Relaxed structures: P63/mmc Re(10-10) on P-3m1 Er2O2Se(01-11)

7 cells of Re(10-10) on 3 of Er2O2Se(01-11), with [1-21-1] along [10-1-1]; the film is strained by +3.4% and −4.8% in the plane and +0.9% along its normal. The learned potential PET-MAD placed the film on the substrate, for up to three pairs of terminations. DFT then relaxed up to 6 Å on each side of the interface, with the rest of the substrate held and the rest of the film rigid, and the same atoms of each slab alone.

The interface (Er42O42Re70Se21), relaxed in r2SCAN+rVV10:
175
Lattice="5.6508 7.4627 0 -5.6508 7.4627 0 0 0 44.8" pbc="T T F"
O -1.884 4.42 6.642
O 1.883 4.42 6.642
O -0.001 11.883 6.642
Se -3.766 8.552 7.122
Se 0.001 8.552 7.122
Se 3.768 8.552 7.122
Er -0.001 3.428 7.252
Er -1.885 10.891 7.252
Er 1.883 10.891 7.252
Er -1.885 6.366 7.62
Er 1.882 6.366 7.62
Er -0.002 13.829 7.62
O -3.768 5.413 8.368
O -0.001 5.413 8.368
O 3.767 5.413 8.368
O 0.001 2.884 9.452
O -1.882 10.347 9.452
O 1.885 10.347 9.452
Er -3.767 9.358 10.2
Er 0 9.358 10.2
Er 3.767 9.358 10.2
Se -1.883 7.149 10.395
Se 1.884 7.149 10.395
Se 0 14.612 10.395
Er 0.001 4.901 10.529
Er -1.882 12.364 10.529
Er 1.885 12.364 10.529
O -1.882 3.903 11.242
O 1.885 3.903 11.242
O 0.001 11.366 11.242
O -3.767 8.917 12.502
O 0 8.917 12.502
O 3.767 8.917 12.502
Er 0 0.478 13.236
Er -1.884 7.941 13.236
Er 1.884 7.941 13.236
Se -3.767 5.705 13.359
Se 0 5.705 13.359
Se 3.767 5.705 13.359
Er -1.884 3.469 13.481
Er 1.884 3.469 13.481
Er 0 10.932 13.481
O 0 2.493 14.216
O -1.884 9.956 14.216
O 1.884 9.956 14.216
O 0 0.028 15.436
O -1.884 7.491 15.436
O 1.884 7.491 15.436
Er -3.767 6.515 16.171
Er 0 6.515 16.171
Er 3.767 6.515 16.171
Se -1.884 4.279 16.293
Se 1.884 4.279 16.293
Se 0 11.742 16.293
Er 0 2.043 16.416
Er -1.884 9.506 16.416
Er 1.884 9.506 16.416
O -3.767 8.53 17.15
O 0 8.53 17.15
O 3.767 8.53 17.15
O -3.767 6.064 18.37
O 0 6.064 18.37
O 3.767 6.064 18.37
Er -1.884 5.088 19.105
Er 1.884 5.088 19.105
Er 0 12.551 19.105
Se 0 2.853 19.227
Se -1.884 10.315 19.227
Se 1.884 10.315 19.227
Er -3.767 8.08 19.35
Er 0 8.079 19.35
Er 3.767 8.079 19.35
O -1.884 7.103 20.084
O 1.884 7.103 20.084
O 0 14.566 20.084
O -1.851 4.647 21.285
O 1.86 4.649 21.28
O 0.001 12.106 21.305
Er 0.01 3.667 22.021
Er -1.911 11.15 22.058
Er 1.906 11.155 22.051
Er -1.869 6.687 22.245
Er 1.85 6.689 22.211
Se 3.784 8.849 22.174
Se -3.779 8.864 22.204
Se -0.003 8.908 22.194
Er 0.03 14.05 22.345
O 3.656 5.772 22.941
O -3.643 5.725 22.996
O 0.008 5.762 23.014
O 2.044 10.581 24.148
O 0.014 3.248 24.156
O -2.099 10.666 24.199
O 0.008 11.99 24.49
Er -0.015 9.915 24.825
Er 3.82 9.685 24.917
Er 3.789 5.288 25.058
Er -3.853 9.809 25.082
Er -3.745 5.174 25.18
Er -0.095 5.293 25.172
Se -5.611 7.499 25.206
Se -1.886 7.609 25.356
O -1.826 4.226 25.779
O 1.804 4.486 25.764
Se 1.805 7.709 25.768
Re 0.235 14.041 27.633
Re -1.326 3.413 27.705
Re 1.247 4.245 27.733
Re -0.521 8.517 27.651
Re 1.907 9.671 27.678
Re -2.913 7.476 27.772
Re 3.624 5.417 27.961
Re -0.067 11.23 28.326
Re 1.552 6.987 28.399
Re 0.754 1.782 28.49
Re -3.395 4.911 28.524
Re -0.871 5.895 28.542
Re 3.989 8.194 28.515
Re -2.425 10.165 28.51
Re -1.686 8.037 30.033
Re 0.727 9.133 29.985
Re 3.132 10.248 30.029
Re -0.09 3.776 30.104
Re 2.32 4.835 30.11
Re -4.157 7.053 30.058
Re -0.862 13.403 30.095
Re -0.513 1.138 30.878
Re -2.112 5.428 30.887
Re 0.335 6.494 30.859
Re 2.727 7.527 30.861
Re -3.704 9.655 30.893
Re -1.267 10.732 30.876
Re 1.108 11.803 30.861
Re 1.936 9.661 32.441
Re -1.302 3.281 32.465
Re 1.131 4.338 32.477
Re 3.555 5.409 32.475
Re -2.903 7.543 32.467
Re -0.478 8.601 32.453
Re 0.326 13.953 32.487
Re 0.729 1.678 33.295
Re -3.308 4.876 33.295
Re -0.886 5.943 33.295
Re 1.536 7.009 33.295
Re 3.958 8.075 33.295
Re -2.5 10.207 33.295
Re -0.079 11.273 33.295
Re -0.08 3.81 34.889
Re 2.342 4.876 34.889
Re -4.116 7.008 34.889
Re -1.694 8.074 34.889
Re 0.728 9.14 34.889
Re 3.149 10.206 34.889
Re -0.887 13.405 34.889
Re -0.483 1.144 35.713
Re -2.097 5.408 35.713
Re 0.325 6.474 35.713
Re 2.746 7.541 35.713
Re -3.712 9.673 35.713
Re -1.29 10.739 35.713
Re 1.132 11.805 35.713
Re -1.291 3.278 37.301
Re 1.131 4.344 37.301
Re 3.552 5.41 37.301
Re -2.906 7.542 37.301
Re -0.484 8.608 37.301
Re 1.938 9.674 37.301
Re 0.323 13.939 37.301
Re 0.73 1.68 37.975
Re -3.307 4.879 37.975
Re -0.885 5.945 37.975
Re 1.537 7.011 37.975
Re 3.959 8.077 37.975
Re -2.499 10.209 37.975
Re -0.078 11.275 37.975

The strained slab of P63/mmc Re(10-10) alone (Re70), relaxed in r2SCAN+rVV10:
70
Lattice="5.6508 7.4627 0 -5.6508 7.4627 0 0 0 24" pbc="T T F"
Re -1.152 3.281 6.899
Re 1.269 4.347 6.899
Re 3.691 5.413 6.899
Re -2.767 7.545 6.899
Re -0.345 8.611 6.899
Re 2.077 9.677 6.899
Re 0.462 13.942 6.899
Re 0.865 1.681 7.577
Re -3.172 4.88 7.577
Re -0.75 5.946 7.577
Re 1.672 7.012 7.577
Re 4.094 8.078 7.577
Re -2.364 10.21 7.577
Re 0.057 11.276 7.577
Re 0.058 3.813 9.158
Re 2.479 4.879 9.158
Re -3.979 7.011 9.158
Re -1.557 8.077 9.158
Re 0.865 9.143 9.158
Re 3.287 10.21 9.158
Re -0.75 13.408 9.158
Re -0.346 1.149 9.987
Re -1.96 5.413 9.987
Re 0.461 6.479 9.987
Re 2.883 7.545 9.987
Re -3.575 9.677 9.987
Re -1.153 10.743 9.987
Re 1.269 11.81 9.987
Re -1.153 3.28 11.582
Re 1.268 4.346 11.582
Re 3.69 5.412 11.582
Re -2.768 7.545 11.582
Re -0.346 8.611 11.582
Re 2.076 9.677 11.582
Re 0.461 13.941 11.582
Re 0.865 1.681 12.406
Re -3.171 4.88 12.406
Re -0.749 5.946 12.406
Re 1.672 7.012 12.406
Re 4.094 8.078 12.406
Re -2.364 10.21 12.406
Re 0.058 11.276 12.406
Re 0.057 3.813 14
Re 2.479 4.879 14
Re -3.979 7.011 14
Re -1.558 8.077 14
Re 0.864 9.143 14
Re 3.286 10.21 14
Re -0.75 13.408 14
Re -0.346 1.147 14.824
Re -1.961 5.412 14.824
Re 0.461 6.478 14.824
Re 2.883 7.544 14.824
Re -3.575 9.676 14.824
Re -1.154 10.742 14.824
Re 1.268 11.808 14.824
Re -1.155 3.281 16.412
Re 1.267 4.347 16.412
Re 3.689 5.413 16.412
Re -2.769 7.545 16.412
Re -0.348 8.611 16.412
Re 2.074 9.678 16.412
Re 0.46 13.942 16.412
Re 0.866 1.683 17.086
Re -3.17 4.882 17.086
Re -0.748 5.948 17.086
Re 1.673 7.014 17.086
Re 4.095 8.08 17.086
Re -2.363 10.212 17.086
Re 0.059 11.278 17.086
